Relaxed surfaces of Ba3ScPt2Zn2O3 (P4/nmm)

Miller indices refer to the conventional cell with roughly a = 4.2 Å, c = 24.6 Å. A slab's termination, or an adsorbate's site, needn't be the most stable one. Unless it was free, the lattice is the bulk crystal's, which may come from another functional.

A (001) slab (6 Ba, 6 O, 4 Pt, 2 Sc and 4 Zn atoms, net moment 0.3 μB), relaxed in r2SCAN:
22
Lattice="4.2394 0 0 0 4.2394 0 0 0 37.6334" pbc="T T F"
Ba 3.18 3.18 7.892
Zn 1.06 1.06 9.129
Pt 3.18 1.06 10.494
Pt 1.06 3.18 10.494
Zn 3.18 3.18 11.858
Ba 1.06 1.06 13.664
O 3.18 1.06 15.37
O 1.06 3.18 15.37
Sc 3.18 3.18 15.671
Ba 1.06 1.06 17.388
O 3.18 3.18 17.631
O 1.06 1.06 20.002
Ba 3.18 3.18 20.246
Sc 1.06 1.06 21.962
O 3.18 1.06 22.263
O 1.06 3.18 22.263
Ba 3.18 3.18 23.97
Zn 1.06 1.06 25.775
Pt 3.18 1.06 27.139
Pt 1.06 3.18 27.139
Zn 3.18 3.18 28.504
Ba 1.06 1.06 29.741

A (001) slab with Ba3ScZn2O3 beyond the crystal's formula (24 Ba, 24 O, 14 Pt, 8 Sc and 16 Zn atoms, net moment 2 μB), relaxed in r2SCAN:
86
Lattice="4.2394 0 0 0 8.4788 0 0 0 62.9267" pbc="T T F"
Ba 3.18 1.159 8.014
Ba 3.18 5.139 8.021
Zn 1.06 7.39 8.678
Zn 1.06 3.152 10.271
Pt 3.18 7.394 10.299
Pt 1.06 0.732 10.475
Pt 1.06 5.571 10.478
Zn 3.18 1.251 11.636
Zn 3.18 5.072 11.648
Ba 1.06 7.4 13.616
Ba 1.06 3.161 13.743
O 3.18 7.401 15.299
O 1.06 1.03 15.367
O 3.18 3.161 15.417
O 1.06 5.293 15.367
Sc 3.18 1.027 15.685
Sc 3.18 5.296 15.684
Ba 1.06 3.161 17.424
Ba 1.06 7.4 17.415
O 3.18 1.005 17.635
O 3.18 5.323 17.635
O 1.06 3.166 20.005
O 1.06 7.404 20.014
Ba 3.18 1.035 20.28
Ba 3.18 5.291 20.28
Sc 1.06 3.165 21.976
Sc 1.06 7.404 21.983
O 1.06 1.046 22.263
O 3.18 3.164 22.262
O 1.06 5.283 22.264
O 3.18 7.404 22.265
Ba 3.18 1.048 23.996
Ba 3.18 5.283 23.997
Zn 1.06 3.166 25.774
Zn 1.06 7.406 25.77
Pt 1.06 1.046 27.144
Pt 3.18 3.167 27.144
Pt 1.06 5.288 27.142
Pt 3.18 7.409 27.142
Zn 3.18 1.049 28.542
Zn 3.18 5.289 28.538
Ba 1.06 3.17 29.742
Ba 1.06 7.409 29.742
Ba 3.18 1.069 33.185
Ba 3.18 5.31 33.184
Zn 1.06 3.191 34.385
Zn 1.06 7.429 34.389
Pt 1.06 1.072 35.783
Pt 3.18 3.193 35.783
Pt 1.06 5.309 35.784
Pt 3.18 7.43 35.785
Zn 3.18 1.073 37.153
Zn 3.18 5.312 37.157
Ba 1.06 3.192 38.93
Ba 1.06 7.435 38.93
O 1.06 1.075 40.664
O 3.18 3.194 40.664
O 1.06 5.314 40.661
O 3.18 7.435 40.663
Sc 3.18 5.315 40.943
Sc 3.18 1.075 40.951
Ba 1.06 3.204 42.646
Ba 1.06 7.427 42.646
O 3.18 1.074 42.921
O 3.18 5.314 42.912
O 1.06 3.234 45.292
O 1.06 7.395 45.292
Ba 3.18 1.078 45.503
Ba 3.18 5.318 45.512
Sc 1.06 3.213 47.242
Sc 1.06 7.423 47.243
O 1.06 1.079 47.51
O 3.18 3.209 47.559
O 1.06 5.317 47.627
O 3.18 7.425 47.56
Ba 3.18 1.078 49.183
Ba 3.18 5.318 49.311
Zn 1.06 2.989 51.29
Zn 1.06 7.646 51.279
Pt 3.18 7.147 52.449
Pt 3.18 3.508 52.452
Pt 1.06 5.325 52.627
Zn 3.18 1.088 52.656
Zn 3.18 5.329 54.248
Ba 1.06 3.08 54.913
Ba 1.06 7.58 54.905

A (001) slab with Ba4Sc2O6 beyond the crystal's formula (10 Ba, 12 O, 4 Pt, 4 Sc and 4 Zn atoms, net moment 1.7 μB), relaxed in r2SCAN:
34
Lattice="4.2394 0 0 0 4.2394 0 0 0 51.4038" pbc="T T F"
Ba 1.06 1.06 7.977
O 3.18 1.06 9.601
O 1.06 3.18 9.601
Sc 3.18 3.18 9.945
Ba 1.06 1.06 11.735
O 3.18 3.18 11.893
O 1.06 1.06 14.277
Ba 3.18 3.18 14.587
Sc 1.06 1.06 16.264
O 3.18 1.06 16.517
O 1.06 3.18 16.517
Ba 3.18 3.18 18.291
Zn 1.06 1.06 20.013
Pt 3.18 1.06 21.392
Pt 1.06 3.18 21.392
Zn 3.18 3.18 22.796
Ba 1.06 1.06 23.989
Ba 3.18 3.18 27.415
Zn 1.06 1.06 28.608
Pt 3.18 1.06 30.012
Pt 1.06 3.18 30.012
Zn 3.18 3.18 31.391
Ba 1.06 1.06 33.113
O 3.18 1.06 34.886
O 1.06 3.18 34.886
Sc 3.18 3.18 35.139
Ba 1.06 1.06 36.817
O 3.18 3.18 37.127
O 1.06 1.06 39.51
Ba 3.18 3.18 39.669
Sc 1.06 1.06 41.459
O 3.18 1.06 41.802
O 1.06 3.18 41.802
Ba 3.18 3.18 43.427

A (001) slab with Ba3ScO3 beyond the crystal's formula (24 Ba, 24 O, 14 Pt, 8 Sc and 14 Zn atoms, net moment 1.9 μB), relaxed in r2SCAN:
84
Lattice="5.9954 0 0 0 5.9954 0 0 0 62.9267" pbc="T T F"
Ba 4.633 0.115 8.149
Ba 1.613 3.136 8.149
Zn 1.685 0.189 9.961
Pt 5.808 1.76 10.378
Pt 3.257 4.312 10.379
Pt 5.923 4.426 10.442
Zn 4.424 0.127 11.695
Zn 1.625 2.925 11.694
Ba 4.51 3.013 13.587
Ba 1.473 5.971 13.579
O 2.99 1.492 15.288
O 5.991 1.493 15.276
O 2.99 4.494 15.275
O 5.992 4.495 15.27
Sc 4.483 0.003 15.588
Sc 1.5 2.986 15.587
Ba 4.494 2.997 17.315
Ba 1.489 5.987 17.313
O 1.49 2.996 17.542
O 4.493 5.988 17.542
O 4.491 2.993 19.918
O 1.493 5.99 19.919
Ba 1.493 2.992 20.171
Ba 4.49 5.991 20.178
Sc 4.49 2.993 21.883
Sc 1.492 5.99 21.883
O 2.994 1.493 22.175
O 5.987 1.493 22.176
O 2.994 4.493 22.176
O 5.987 4.493 22.176
Ba 1.493 2.993 23.878
Ba 4.491 5.991 23.909
Zn 4.492 2.994 25.723
Zn 1.494 5.992 25.702
Pt 0.105 1.596 27.091
Pt 2.884 1.595 27.091
Pt 0.104 4.393 27.091
Pt 2.884 4.393 27.091
Zn 4.492 5.992 28.051
Zn 1.495 2.995 28.765
Ba 4.493 2.995 29.619
Ba 1.495 5.993 29.712
Ba 1.503 3 33.215
Ba 4.5 0.003 33.307
Zn 1.503 0.003 34.162
Zn 4.501 3.001 34.875
Pt 0.114 1.402 35.835
Pt 2.893 1.402 35.835
Pt 0.113 4.6 35.836
Pt 2.893 4.6 35.835
Zn 4.501 0.004 37.204
Zn 1.504 3.001 37.224
Ba 1.505 0.004 39.049
Ba 4.502 3.002 39.018
O 0.004 1.505 40.751
O 3.006 1.505 40.751
O 0.004 4.5 40.751
O 3.006 4.5 40.751
Sc 4.503 0.005 41.044
Sc 1.505 3.003 41.043
Ba 4.503 3.002 42.749
Ba 1.505 0.005 42.756
O 4.502 0.004 43.009
O 1.505 3.003 43.007
O 1.508 0.002 45.384
O 4.5 3.005 45.384
Ba 4.499 0.001 45.612
Ba 1.509 3.006 45.614
Sc 1.497 0.012 47.34
Sc 4.51 2.995 47.339
O 0.008 1.505 47.639
O 3.002 1.505 47.651
O 0.008 4.499 47.652
O 3.001 4.498 47.657
Ba 1.525 3.022 49.348
Ba 4.483 5.98 49.339
Zn 1.373 0.072 51.233
Zn 4.569 2.87 51.232
Pt 3.185 1.237 52.548
Pt 3.07 4.567 52.484
Pt 5.736 4.681 52.548
Zn 1.313 2.809 52.966
Ba 4.36 2.882 54.778
Ba 1.385 5.857 54.778
